Relaxed point defects in SrBa2O3 (Immm)

Each is one defect in a periodic cell, named by the atoms that it adds and removes. Nearby atoms may have rearranged, and its site needn't be the most stable one. Unless it was free, the lattice is the bulk crystal's, which may come from another functional.

K in place of one Ba atom (Ba17KO27Sr9, charge -1), relaxed in r2SCAN:
54
Lattice="-11.4386 0 0 -5.7193 -5.7782 -8.1262 -5.7193 -5.7782 8.1262" pbc="T T T"
Ba -15.244 -7.698 -5.424
Ba -11.435 -7.692 -5.423
Ba -7.63 -7.699 -5.421
O -17.157 -5.789 -5.426
O -13.35 -5.77 -5.416
O -9.521 -5.769 -5.422
Ba -11.438 -3.863 -5.429
O -11.437 -7.545 -2.79
Ba -13.312 -9.61 -2.667
Ba -9.562 -9.607 -2.668
O -15.25 -7.554 -2.715
O -7.621 -7.555 -2.714
Sr -17.155 -5.78 -2.715
Sr -13.33 -5.787 -2.694
Sr -9.546 -5.789 -2.695
O -15.253 -4.01 -2.725
O -11.435 -4.001 -2.716
O -7.617 -4.011 -2.723
O -20.914 -9.869 -0.003
O -13.398 -9.866 -0.001
O -17.156 -9.775 -0.001
Ba -15.191 -7.691 -0.003
K -11.436 -7.685 -0.001
Ba -7.684 -7.691 -0.001
O -17.157 -5.807 -0.005
O -13.415 -5.713 -0.005
O -9.46 -5.713 -0.013
Ba -11.438 -3.944 0
Ba -7.614 -3.857 -0.001
Ba -3.823 -3.857 -0.003
O -9.531 -1.791 -0.004
O -5.718 -1.755 -0.002
O -1.904 -1.791 -0.001
Sr -7.624 -0.002 -0.004
Ba -13.311 -9.607 2.665
Ba -9.563 -9.608 2.662
O -15.25 -7.553 2.708
O -7.622 -7.556 2.71
Sr -17.157 -5.781 2.709
Sr -13.331 -5.789 2.691
Sr -9.544 -5.786 2.688
O -15.253 -4.013 2.719
O -11.435 -4.002 2.713
O -7.617 -4.01 2.72
O -11.434 -7.545 2.786
Ba -15.244 -7.699 5.419
Ba -11.439 -7.694 5.42
Ba -7.629 -7.698 5.422
O -17.155 -5.789 5.415
O -13.351 -5.769 5.407
O -9.522 -5.77 5.4
Ba -11.437 -3.861 5.427
Sr -9.53 -5.78 8.121
Sr -5.717 -5.775 8.123

K in place of one Ba atom (Ba17KO27Sr9, charge +1), loosely relaxed in r2SCAN:
54
Lattice="-11.4386 0 0 -5.7193 -5.7782 -8.1262 -5.7193 -5.7782 8.1262" pbc="T T T"
O -13.318 -5.704 -5.483
O -9.479 -5.709 -5.462
Ba -15.241 -7.617 -5.41
O -5.701 -5.71 -5.423
Sr -9.537 -5.771 -2.99
O -11.395 -7.517 -2.885
O -15.279 -3.956 -2.792
Ba -9.534 -9.61 -2.696
O -15.218 -7.558 -2.709
Sr -13.327 -5.763 -2.714
Sr -5.737 -5.746 -2.714
O -11.369 -4.034 -2.654
O -7.646 -4.006 -2.714
Ba -17.192 -9.565 -2.649
Ba -13.287 -9.575 -2.631
O -7.671 -7.486 -2.632
Ba -13.275 -1.971 -2.645
K -11.706 -7.937 -0.249
O -5.808 -1.838 -0.16
O -20.941 -9.917 -0.052
O -13.435 -5.71 -0.085
Sr -19.087 -11.541 -0.018
O -13.46 -9.952 -0.002
O -17.286 -9.715 0.035
Ba -15.279 -7.652 -0.006
O -5.798 -5.804 0.001
Ba -15.25 -3.859 -0.043
Ba -7.546 -3.757 -0.03
O -13.276 -1.921 0.044
O -9.51 -1.879 -0.008
Sr -11.415 -0.059 -0.018
Sr -3.823 -0.019 -0.025
Ba -7.763 -7.692 0.077
Ba -11.411 -4.045 0.077
O -10.225 -6.58 1.15
O -11.08 -7.205 2.27
Ba -13.328 -9.633 2.599
Ba -9.509 -9.576 2.603
Sr -13.341 -5.687 2.649
Ba -17.164 -9.577 2.689
O -15.118 -7.517 2.691
Sr -17.099 -5.746 2.714
O -15.198 -3.968 2.673
O -7.541 -3.938 2.68
Ba -13.293 -1.931 2.694
Ba -5.721 -1.901 2.658
O -7.505 -7.489 2.796
O -11.38 -3.89 2.782
Sr -9.31 -5.593 3.078
O -13.289 -5.784 5.279
Ba -15.238 -7.676 5.401
Ba -11.423 -7.669 5.365
O -5.724 -5.755 5.422
O -9.537 -5.787 5.545

One O vacancy (Ba18O26Sr9, charge +2), relaxed in r2SCAN:
53
Lattice="-11.4386 0 0 -5.7193 -5.7782 -8.1262 -5.7193 -5.7782 8.1262" pbc="T T T"
Ba -11.437 -7.692 -5.418
O -13.371 -5.765 -5.426
O -9.502 -5.767 -5.427
O -5.717 -5.741 -5.427
Ba -15.156 -3.973 -5.42
Ba -7.717 -3.973 -5.419
O -11.438 -7.56 -2.654
O -15.235 -7.538 -2.729
O -7.638 -7.541 -2.729
Sr -17.156 -5.781 -2.715
Sr -13.355 -5.781 -2.707
Sr -9.517 -5.781 -2.706
O -11.435 -4.055 -2.721
O -15.275 -3.976 -2.739
O -7.6 -3.976 -2.739
Ba -13.324 -1.929 -2.699
Ba -9.547 -1.929 -2.7
Ba -5.718 -1.921 -2.583
Ba -11.437 -7.7 -0.129
O -5.718 -1.784 -0.059
O -20.991 -9.756 0.024
O -17.155 -9.834 0.003
O -13.321 -9.757 0.024
Ba -19.044 -7.706 -0.015
Ba -15.267 -7.706 -0.014
O -5.718 -5.764 0.015
Ba -15.241 -3.877 -0.029
Ba -11.436 -3.877 0.003
Ba -7.633 -3.877 -0.03
O -9.513 -1.761 0.011
O -1.918 -1.763 0.013
Sr -11.436 -0.002 0
Sr -7.635 -0.003 -0.004
Sr -3.801 -0.004 -0.007
O -13.329 -5.812 0.065
O -9.544 -5.815 0.066
Ba -17.156 -9.608 2.707
O -15.195 -7.542 2.703
O -7.676 -7.543 2.704
Sr -5.717 -5.777 2.704
Sr -13.535 -5.648 2.705
Sr -9.338 -5.648 2.704
O -11.433 -4.166 2.704
O -15.273 -3.973 2.706
O -7.6 -3.975 2.705
Ba -13.317 -1.933 2.708
Ba -9.557 -1.933 2.707
O -13.33 -5.812 5.327
O -9.543 -5.814 5.328
O -5.717 -5.763 5.383
Ba -15.242 -3.876 5.443
Ba -11.438 -3.878 5.408
Ba -7.632 -3.876 5.443

One O vacancy (Ba18O26Sr9, charge +1, atomic moments summing to 0.3 μB), relaxed in r2SCAN:
53
Lattice="-11.4386 0 0 -5.7193 -5.7782 -8.1262 -5.7193 -5.7782 8.1262" pbc="T T T"
Ba -11.437 -7.693 -5.421
O -13.345 -5.775 -5.426
O -9.529 -5.776 -5.426
O -5.718 -5.772 -5.424
Ba -15.195 -3.953 -5.421
Ba -7.679 -3.952 -5.421
O -11.437 -7.558 -2.692
O -15.239 -7.544 -2.722
O -7.634 -7.544 -2.722
Sr -17.155 -5.786 -2.705
Sr -13.348 -5.781 -2.708
Sr -9.524 -5.781 -2.708
O -15.26 -3.996 -2.724
O -11.436 -4.033 -2.717
O -7.613 -3.997 -2.723
Ba -13.335 -1.926 -2.71
Ba -9.538 -1.926 -2.71
Ba -5.717 -1.923 -2.625
Ba -11.436 -7.7 -0.092
O -20.979 -9.775 0.008
O -17.156 -9.811 0
O -13.333 -9.776 0.007
Ba -19.055 -7.704 -0.005
Ba -15.257 -7.705 -0.005
O -13.337 -5.794 0.024
O -9.535 -5.793 0.023
O -5.717 -5.773 0.002
Ba -15.246 -3.871 -0.019
Ba -11.437 -3.867 -0.004
Ba -7.627 -3.871 -0.018
O -9.519 -1.765 0.003
O -5.717 -1.779 -0.027
O -1.914 -1.766 0.003
Sr -11.436 -0.007 -0.009
Sr -7.629 -0.003 -0.005
Sr -3.806 -0.003 -0.006
Ba -17.156 -9.625 2.706
O -15.234 -7.538 2.704
O -7.64 -7.538 2.704
Sr -17.157 -5.782 2.706
Sr -13.463 -5.693 2.707
Sr -9.41 -5.692 2.707
O -11.435 -4.061 2.704
O -15.26 -3.998 2.705
O -7.613 -3.998 2.705
Ba -13.33 -1.933 2.705
Ba -9.542 -1.933 2.705
O -13.337 -5.794 5.376
O -9.535 -5.794 5.377
O -5.718 -5.773 5.403
Ba -15.246 -3.872 5.43
Ba -11.437 -3.868 5.415
Ba -7.627 -3.871 5.429

One Ba vacancy (Ba17O27Sr9, charge -2), loosely relaxed in r2SCAN:
53
Lattice="-11.4386 0 0 -5.7193 -5.7782 -8.1262 -5.7193 -5.7782 8.1262" pbc="T T T"
O -17.155 -5.795 -5.434
O -13.364 -5.758 -5.428
O -9.516 -5.761 -5.423
O -11.44 -7.514 -2.896
O -15.25 -7.558 -2.714
O -7.625 -7.559 -2.718
Sr -17.158 -5.78 -2.735
Sr -13.323 -5.791 -2.694
Sr -9.559 -5.792 -2.694
O -15.264 -4.009 -2.741
O -11.438 -3.994 -2.722
O -7.61 -4.008 -2.742
Ba -9.519 -1.928 -2.7
Ba -1.923 -1.925 -2.701
Ba -13.277 -9.57 -2.601
Ba -9.605 -9.568 -2.598
O -20.864 -9.969 -0.001
O -13.45 -9.962 -0.003
O -17.157 -9.775 -0.007
Ba -15.13 -7.689 0.002
Ba -7.758 -7.691 0
O -17.162 -5.84 -0.013
O -13.501 -5.648 -0.017
O -9.375 -5.642 -0.003
Ba -11.439 -4.057 -0.003
Ba -7.594 -3.836 -0.002
Ba -3.849 -3.845 0.002
O -9.534 -1.813 -0.005
O -1.907 -1.819 -0.007
O -5.715 -1.728 -0.005
Sr -7.615 -0.016 -0.008
Sr -3.821 -0.009 -0.004
Ba -13.278 -9.572 2.599
Ba -9.603 -9.562 2.6
Ba -17.16 -9.646 2.678
O -15.247 -7.558 2.712
O -7.621 -7.559 2.713
Sr -17.157 -5.783 2.707
Sr -13.329 -5.789 2.685
Sr -9.556 -5.794 2.684
O -15.268 -4.004 2.742
O -11.437 -3.996 2.712
O -7.605 -4.009 2.741
Ba -9.52 -1.929 2.694
Ba -5.725 -1.914 2.682
Ba -1.917 -1.925 2.691
O -11.443 -7.51 2.875
Ba -11.44 -7.696 5.426
O -17.159 -5.797 5.407
O -13.364 -5.757 5.405
O -9.513 -5.758 5.413
Ba -11.438 -3.867 5.433
Sr -5.723 -5.781 8.114

One Sr vacancy (Ba18O27Sr8, charge -2), loosely relaxed in r2SCAN:
53
Lattice="-11.4386 0 0 -5.7193 -5.7782 -8.1262 -5.7193 -5.7782 8.1262" pbc="T T T"
Ba -15.298 -7.641 -5.485
Ba -7.577 -7.637 -5.482
Ba -15.3 -3.912 -5.487
Ba -7.582 -3.916 -5.482
O -13.329 -5.776 -5.398
O -9.551 -5.779 -5.406
O -5.719 -5.776 -5.079
Ba -17.159 -9.611 -2.71
O -15.218 -7.577 -2.728
O -7.663 -7.574 -2.728
O -11.438 -7.545 -2.714
Sr -13.352 -5.778 -2.712
Sr -9.532 -5.775 -2.708
Sr -5.719 -5.777 -2.681
O -15.215 -3.977 -2.73
O -11.442 -4.007 -2.712
O -7.662 -3.976 -2.727
Ba -5.721 -1.942 -2.709
Sr -15.238 -11.553 0.002
O -17.158 -9.803 -0.004
O -20.721 -9.613 -0.005
O -13.59 -9.605 -0.004
Ba -11.438 -7.783 -0.004
Ba -15.268 -7.667 -0.003
Ba -7.619 -7.673 -0.003
O -13.281 -5.777 0
O -9.59 -5.775 -0.004
O -5.729 -5.778 -0.002
Ba -15.269 -3.889 -0.004
Ba -7.616 -3.879 -0.004
Ba -11.437 -3.771 -0.004
O -9.285 -1.944 -0.004
O -2.156 -1.946 -0.003
O -5.718 -1.749 -0.004
Ba -17.16 -9.61 2.703
O -15.217 -7.578 2.721
O -7.661 -7.57 2.721
O -11.441 -7.545 2.705
Sr -17.152 -5.775 2.68
Sr -13.353 -5.778 2.71
Sr -9.534 -5.776 2.711
O -15.213 -3.974 2.723
O -11.442 -4.008 2.706
O -7.661 -3.98 2.72
Ba -5.725 -1.944 2.703
O -5.723 -5.776 5.076
O -13.326 -5.776 5.398
O -9.549 -5.777 5.396
Ba -15.298 -7.638 5.478
Ba -7.581 -7.639 5.478
Ba -15.301 -3.918 5.479
Ba -7.583 -3.913 5.475
Sr -13.362 -5.778 8.124

One interstitial O atom (Ba18O28Sr9, charge -1, atomic moments summing to 0.9 μB), loosely relaxed in r2SCAN:
55
Lattice="-11.4386 0 0 -5.7193 -5.7782 -8.1262 -5.7193 -5.7782 8.1262" pbc="T T T"
O -9.526 -5.777 -5.373
O -5.722 -5.775 -5.375
Ba -11.417 -3.835 -5.369
Ba -7.626 -3.84 -5.373
Ba -3.833 -3.834 -5.368
O -13.345 -5.628 -5.189
Ba -17.102 -9.572 -2.772
Ba -9.584 -9.574 -2.768
Sr -17.114 -5.811 -2.775
Sr -9.573 -5.809 -2.771
O -15.237 -7.558 -2.704
O -11.451 -7.559 -2.704
O -7.626 -7.554 -2.695
Sr -13.344 -5.787 -2.72
O -15.279 -3.999 -2.681
O -11.409 -4 -2.684
O -7.624 -4.043 -2.718
Ba -1.905 -1.917 -2.657
Ba -9.492 -1.919 -2.567
Ba -5.76 -1.918 -2.572
Sr -19.066 -11.251 -0.151
Sr -15.174 -11.503 0.002
Sr -11.513 -11.507 -0.001
O -21.005 -9.739 0.012
O -17.126 -9.74 0.01
O -13.344 -9.739 0.017
Ba -19.064 -7.706 0.003
Ba -15.24 -7.715 0.033
Ba -11.447 -7.713 0.032
O -17.09 -5.856 0.034
O -9.599 -5.855 0.037
Ba -7.624 -4.186 -0.047
Ba -15.198 -3.94 0.029
Ba -11.486 -3.935 0.026
O -10.023 -1.819 -0.004
O -5.226 -1.821 -0.003
O -1.91 -1.734 0.004
O -13.344 -5.863 0.083
O -7.601 -1.842 0.539
Ba -9.422 -1.885 2.548
Ba -5.817 -1.886 2.558
O -7.625 -7.573 2.711
O -15.248 -4.021 2.733
O -11.439 -4.023 2.73
Ba -1.9 -1.911 2.665
O -15.237 -7.563 2.797
O -11.455 -7.564 2.797
Sr -17.143 -5.807 2.774
Sr -13.344 -5.796 2.764
Sr -9.546 -5.808 2.776
O -7.626 -4.131 2.77
O -9.536 -5.777 5.413
O -5.715 -5.775 5.409
O -13.344 -5.702 5.436
Ba -7.626 -3.834 5.383

One interstitial Ba atom (Ba19O27Sr9, charge +2), loosely relaxed in r2SCAN:
55
Lattice="-11.4386 0 0 -5.7193 -5.7782 -8.1262 -5.7193 -5.7782 8.1262" pbc="T T T"
Sr -9.531 -5.778 -8.097
Ba -15.246 -5.78 -6.705
Ba -7.636 -7.696 -5.422
O -9.533 -5.778 -5.443
Ba -7.638 -3.859 -5.424
O -13.273 -5.777 -5.282
O -5.787 -5.777 -5.292
Ba -17.191 -9.617 -2.692
Ba -13.308 -9.617 -2.693
O -15.253 -7.56 -2.669
O -11.431 -7.576 -2.726
O -7.631 -7.575 -2.723
Sr -13.335 -5.778 -2.712
Sr -9.531 -5.777 -2.738
Sr -5.726 -5.777 -2.715
O -15.25 -3.994 -2.671
O -11.431 -3.979 -2.726
O -7.63 -3.98 -2.726
Ba -13.309 -1.937 -2.691
Ba -5.751 -1.941 -2.691
O -17.105 -9.81 -0.045
O -13.399 -9.807 -0.045
O -9.53 -9.615 -0.024
Ba -15.25 -7.669 0.02
Ba -11.453 -7.653 -0.023
Ba -7.607 -7.657 -0.021
O -17.15 -5.779 0.003
O -13.351 -5.776 0.005
O -9.529 -5.776 0.016
Ba -15.252 -3.887 0.017
Ba -11.455 -3.899 -0.025
Ba -7.603 -3.899 -0.025
O -9.524 -1.945 -0.026
O -5.664 -1.746 -0.045
O -1.959 -1.747 -0.044
Ba -17.144 -9.634 2.701
O -15.249 -7.564 2.735
O -11.474 -7.496 2.707
O -7.589 -7.496 2.706
Sr -17.125 -5.779 2.691
Sr -13.374 -5.778 2.695
Sr -9.531 -5.781 2.664
O -11.473 -4.061 2.705
O -7.587 -4.062 2.705
O -15.25 -3.993 2.734
Ba -5.706 -1.921 2.702
Ba -9.531 -9.054 3.048
Ba -9.529 -2.505 3.055
O -9.531 -5.775 5.299
Ba -15.251 -7.711 5.395
O -13.296 -5.778 5.419
O -5.766 -5.776 5.427
Ba -3.812 -3.843 5.393
Sr -12.947 -5.78 7.802
Sr -6.117 -5.775 7.813

One interstitial Sr atom (Ba18O27Sr10, charge +2), relaxed in r2SCAN:
55
Lattice="-11.4386 0 0 -5.7193 -5.7782 -8.1262 -5.7193 -5.7782 8.1262" pbc="T T T"
Sr -9.532 -5.777 -8.111
Sr -15.246 -5.781 -6.715
Ba -11.434 -7.692 -5.425
Ba -7.628 -7.693 -5.424
O -17.146 -5.78 -5.403
O -13.358 -5.779 -5.383
O -9.531 -5.778 -5.437
Ba -11.435 -3.863 -5.425
Ba -7.628 -3.862 -5.424
Ba -17.185 -9.624 -2.697
Ba -13.314 -9.626 -2.696
Ba -9.532 -9.618 -2.719
O -15.252 -7.559 -2.675
O -11.442 -7.563 -2.728
O -7.62 -7.563 -2.729
Sr -17.15 -5.777 -2.721
Sr -13.35 -5.777 -2.722
Sr -9.531 -5.778 -2.73
O -15.251 -3.994 -2.675
O -11.441 -3.991 -2.727
O -7.619 -3.993 -2.727
Ba -13.315 -1.93 -2.695
Ba -9.532 -1.936 -2.719
Ba -5.745 -1.933 -2.698
O -17.11 -9.804 -0.04
O -13.392 -9.802 -0.04
O -20.966 -9.727 0.031
Ba -15.248 -7.673 0.018
Ba -11.443 -7.671 -0.021
Ba -7.617 -7.672 -0.022
O -13.335 -5.778 -0.002
O -9.531 -5.779 0.013
O -5.724 -5.779 -0.007
Ba -15.25 -3.884 0.018
Ba -11.443 -3.883 -0.02
Ba -7.618 -3.884 -0.021
O -9.521 -1.833 0.029
O -5.67 -1.752 -0.041
O -1.953 -1.752 -0.04
O -15.251 -7.564 2.738
O -11.453 -7.51 2.706
O -7.61 -7.51 2.706
Sr -17.14 -5.778 2.701
Sr -13.36 -5.778 2.703
Sr -9.531 -5.777 2.679
O -15.251 -3.993 2.738
O -11.454 -4.045 2.707
O -7.606 -4.046 2.707
Ba -9.531 -9.152 3.002
Ba -9.53 -2.407 3.006
O -9.531 -5.776 5.337
O -13.308 -5.778 5.437
O -5.753 -5.777 5.445
Sr -12.988 -5.778 7.856
Sr -6.077 -5.775 7.869

O in place of one Ba atom (Ba17O28Sr9, charge -2), loosely relaxed in r2SCAN:
54
Lattice="-11.4386 0 0 -5.7193 -5.7782 -8.1262 -5.7193 -5.7782 8.1262" pbc="T T T"
O -17.156 -5.796 -5.477
O -13.38 -5.739 -5.478
O -9.495 -5.741 -5.483
O -11.44 -7.519 -2.944
O -15.256 -7.573 -2.766
O -7.617 -7.571 -2.763
Sr -17.152 -5.781 -2.76
O -15.297 -3.986 -2.791
O -11.434 -3.983 -2.768
O -7.579 -3.991 -2.786
Sr -13.337 -5.784 -2.747
Sr -9.537 -5.788 -2.747
Ba -13.347 -1.952 -2.711
Ba -9.524 -1.953 -2.711
Ba -13.269 -9.574 -2.631
Ba -9.608 -9.566 -2.629
Ba -5.714 -1.929 -2.56
O -13.557 -5.624 -0.228
O -9.315 -5.629 -0.21
O -20.864 -9.987 -0.053
O -13.445 -9.989 -0.052
O -17.155 -9.787 -0.036
Ba -15.083 -7.68 -0.038
Ba -7.771 -7.682 -0.038
O -17.153 -5.85 -0.022
Ba -11.438 -4.214 -0.017
Ba -7.587 -3.856 -0.013
Ba -3.846 -3.855 -0.014
O -9.51 -1.833 -0.032
O -1.924 -1.832 -0.029
O -5.717 -1.727 0.001
Sr -7.623 -0.013 -0.012
Sr -3.81 -0.01 -0.015
O -11.47 -7.334 1.664
Ba -13.256 -9.56 2.549
Ba -9.614 -9.564 2.544
Ba -17.153 -9.631 2.639
O -15.229 -7.558 2.679
O -7.649 -7.561 2.678
Sr -17.156 -5.799 2.687
Sr -13.339 -5.788 2.724
Sr -9.536 -5.793 2.703
O -15.251 -4.03 2.697
O -11.437 -4.013 2.695
O -7.626 -4.031 2.699
Ba -13.337 -1.933 2.661
Ba -9.534 -1.934 2.655
Ba -5.716 -1.915 2.659
O -11.437 -7.509 3.139
O -17.156 -5.806 5.369
O -13.36 -5.766 5.359
O -9.513 -5.769 5.352
Ba -11.433 -3.859 5.425
Sr -17.156 -5.805 8.077

O in place of one Ba atom (Ba17O28Sr9, charge -4), relaxed in r2SCAN:
54
Lattice="-11.4386 0 0 -5.7193 -5.7782 -8.1262 -5.7193 -5.7782 8.1262" pbc="T T T"
Ba -11.434 -7.735 -5.365
O -17.154 -5.868 -5.442
O -13.333 -5.786 -5.423
O -9.539 -5.784 -5.426
Ba -15.203 -7.72 -5.338
Ba -7.669 -7.719 -5.337
O -11.438 -7.412 -2.876
Sr -5.719 -5.668 -2.867
Sr -13.34 -5.73 -2.755
Sr -9.53 -5.739 -2.758
O -15.275 -3.95 -2.758
O -7.601 -3.949 -2.76
O -15.28 -7.46 -2.714
O -7.593 -7.465 -2.713
O -11.433 -3.94 -2.73
Ba -17.15 -9.604 -2.546
Ba -13.132 -9.493 -2.175
Ba -9.735 -9.498 -2.192
O -13.494 -5.616 -0.128
O -9.379 -5.621 -0.128
O -17.16 -9.934 0.006
O -20.077 -9.678 -0.007
O -14.249 -9.675 -0.002
O -11.444 -9.625 0.014
Ba -15.273 -7.451 0.009
Ba -7.596 -7.459 0.009
O -5.718 -5.599 0.016
Ba -11.436 -4.184 0.016
Ba -7.613 -3.782 0.006
Ba -3.819 -3.776 0.005
O -9.469 -1.808 -0.001
O -5.719 -1.843 -0.023
O -1.963 -1.801 0
Sr -11.432 -0.353 -0.005
Sr -7.508 -0.095 0.001
Sr -3.928 -0.098 -0.002
Ba -13.138 -9.495 2.185
Ba -9.742 -9.493 2.182
Ba -17.157 -9.617 2.563
O -15.263 -7.445 2.719
O -7.612 -7.445 2.72
O -15.254 -3.961 2.743
O -7.617 -3.957 2.745
O -11.438 -3.948 2.732
Sr -13.342 -5.724 2.828
Sr -9.529 -5.721 2.819
O -11.436 -7.38 2.855
Sr -5.719 -5.669 2.866
Ba -19.1 -7.744 5.353
Ba -15.211 -7.741 5.35
Ba -11.437 -7.741 5.361
O -17.157 -5.866 5.441
O -13.345 -5.776 5.385
O -9.529 -5.778 5.382

O in place of one Ba atom (Ba17O28Sr9, charge -3, atomic moments summing to 0.9 μB), loosely relaxed in r2SCAN:
54
Lattice="-11.4386 0 0 -5.7193 -5.7782 -8.1262 -5.7193 -5.7782 8.1262" pbc="T T T"
Ba -15.215 -7.699 -5.387
Ba -7.658 -7.702 -5.386
O -17.158 -5.824 -5.418
O -13.355 -5.744 -5.423
O -9.516 -5.745 -5.424
O -11.438 -7.416 -2.93
Sr -5.716 -5.716 -2.791
O -15.281 -3.959 -2.768
O -7.592 -3.961 -2.77
O -15.257 -7.514 -2.727
O -7.617 -7.512 -2.725
Sr -13.335 -5.746 -2.721
Sr -9.539 -5.749 -2.722
O -11.436 -3.936 -2.725
Ba -9.499 -1.941 -2.73
Ba -5.718 -1.932 -2.715
Ba -1.934 -1.941 -2.729
Ba -17.155 -9.614 -2.63
Ba -13.184 -9.5 -2.412
Ba -9.687 -9.498 -2.414
O -13.513 -5.604 -0.1
O -9.361 -5.605 -0.102
O -20.434 -9.81 -0.003
O -17.157 -9.797 -0.002
O -13.881 -9.808 -0.003
O -11.44 -9.371 0.005
Ba -15.19 -7.583 0.005
Ba -7.684 -7.585 0.005
O -5.718 -5.723 0.008
Ba -11.437 -4.152 0.01
Ba -7.591 -3.81 0.004
Ba -3.843 -3.809 0.004
O -9.507 -1.787 -0.002
O -5.718 -1.777 -0.02
O -1.926 -1.786 -0.001
Sr -11.435 -0.2 0.002
Sr -7.543 -0.051 0.005
Sr -3.891 -0.051 0.004
Ba -13.188 -9.501 2.412
Ba -9.686 -9.504 2.413
Ba -17.154 -9.627 2.639
O -15.246 -7.497 2.726
O -7.629 -7.5 2.725
O -15.264 -3.972 2.747
O -7.611 -3.969 2.747
O -11.436 -3.947 2.719
Ba -5.716 -1.928 2.704
Sr -13.333 -5.742 2.792
Sr -9.539 -5.743 2.79
Sr -5.719 -5.715 2.802
O -11.437 -7.399 2.908
O -17.155 -5.826 5.423
O -13.365 -5.739 5.384
O -9.51 -5.74 5.384

O in place of one Sr atom (Ba18O28Sr8, charge -2), loosely relaxed in r2SCAN:
54
Lattice="-11.4386 0 0 -5.7193 -5.7782 -8.1262 -5.7193 -5.7782 8.1262" pbc="T T T"
Ba -15.308 -7.607 -5.532
Ba -7.553 -7.612 -5.475
Ba -15.295 -3.902 -5.485
O -9.519 -5.77 -5.438
O -13.311 -5.748 -5.401
O -5.694 -5.733 -5.053
O -7.633 -7.56 -2.754
Ba -17.135 -9.6 -2.719
O -15.209 -7.554 -2.738
O -11.409 -7.527 -2.723
Sr -13.342 -5.775 -2.737
Sr -9.525 -5.757 -2.723
Sr -5.721 -5.773 -2.688
O -15.2 -3.968 -2.719
O -11.417 -3.99 -2.718
O -7.66 -3.961 -2.726
Ba -5.716 -1.935 -2.703
Sr -19.035 -11.541 -0.016
Sr -15.19 -11.523 -0.01
O -17.089 -9.804 -0.008
O -20.692 -9.595 -0.009
O -13.586 -9.518 -0.012
Ba -11.443 -7.77 -0.008
Ba -15.274 -7.654 -0.006
Ba -7.612 -7.66 -0.013
O -13.289 -5.757 -0.015
O -9.574 -5.759 -0.016
O -5.744 -5.779 -0.015
Ba -15.367 -3.983 -0.007
Ba -7.629 -3.889 -0.007
Ba -11.451 -3.787 -0.007
O -2.3 -2.162 -0.011
O -9.168 -1.902 -0.012
O -5.66 -1.739 -0.01
O -12.599 -1.21 -0.027
Ba -13.274 -9.678 2.639
Ba -17.135 -9.597 2.703
O -15.203 -7.561 2.724
O -7.631 -7.559 2.723
O -11.409 -7.523 2.702
Sr -17.153 -5.779 2.666
Sr -13.349 -5.772 2.704
Sr -9.527 -5.755 2.707
O -15.202 -3.964 2.703
O -11.422 -3.991 2.701
O -7.653 -3.965 2.708
Ba -5.722 -1.933 2.684
O -5.697 -5.73 5.031
Ba -7.565 -7.625 5.448
O -13.311 -5.756 5.37
O -9.516 -5.768 5.409
Ba -15.319 -7.597 5.517
Ba -15.284 -3.901 5.469
Ba -7.556 -3.898 5.466

O in place of one Sr atom (Ba18O28Sr8, charge -4), relaxed in r2SCAN:
54
Lattice="-11.4386 0 0 -5.7193 -5.7782 -8.1262 -5.7193 -5.7782 8.1262" pbc="T T T"
O -13.332 -5.715 -5.376
O -9.576 -5.725 -5.383
Ba -7.641 -3.85 -5.414
O -5.736 -5.657 -5.119
Ba -17.165 -9.537 -2.782
O -15.266 -7.551 -2.783
O -7.647 -7.551 -2.767
Sr -13.368 -5.797 -2.773
Sr -9.55 -5.801 -2.78
O -11.459 -4.147 -2.755
O -11.454 -7.574 -2.736
Sr -5.728 -5.774 -2.736
O -15.27 -4.007 -2.708
O -7.649 -4.006 -2.711
Ba -5.726 -1.916 -2.635
Ba -13.182 -1.774 -2.316
Ba -9.675 -1.784 -2.323
O -11.415 -1.795 -0.591
O -9.525 -5.855 -0.061
O -13.388 -5.845 -0.061
O -5.706 -1.635 -0.05
Sr -18.984 -11.425 -0.004
Sr -15.337 -11.442 0.011
O -17.161 -9.668 0.015
O -20.764 -9.565 0.009
O -13.568 -9.56 0.004
Ba -11.451 -7.88 0
Ba -15.286 -7.667 -0.019
Ba -7.613 -7.67 -0.02
O -17.161 -5.801 0.022
Ba -11.458 -4.085 0.041
Ba -7.614 -3.986 -0.029
Ba -15.3 -3.943 -0.022
O -8.712 -1.852 0.139
O -2.675 -1.853 0.138
Ba -9.667 -1.794 2.406
Ba -1.82 -1.811 2.461
Ba -5.761 -1.913 2.579
Ba -9.541 -9.625 2.713
O -15.247 -7.539 2.708
O -11.457 -7.523 2.701
O -7.655 -7.54 2.701
Sr -5.728 -5.784 2.678
O -15.21 -3.979 2.701
O -11.455 -4.021 2.729
O -7.699 -3.987 2.693
Ba -17.168 -9.51 2.819
Sr -13.395 -5.794 2.798
Sr -9.51 -5.798 2.802
O -5.735 -5.602 5.015
O -13.313 -5.7 5.393
O -9.584 -5.706 5.387
Ba -7.623 -3.859 5.409
Ba -3.853 -3.864 5.418
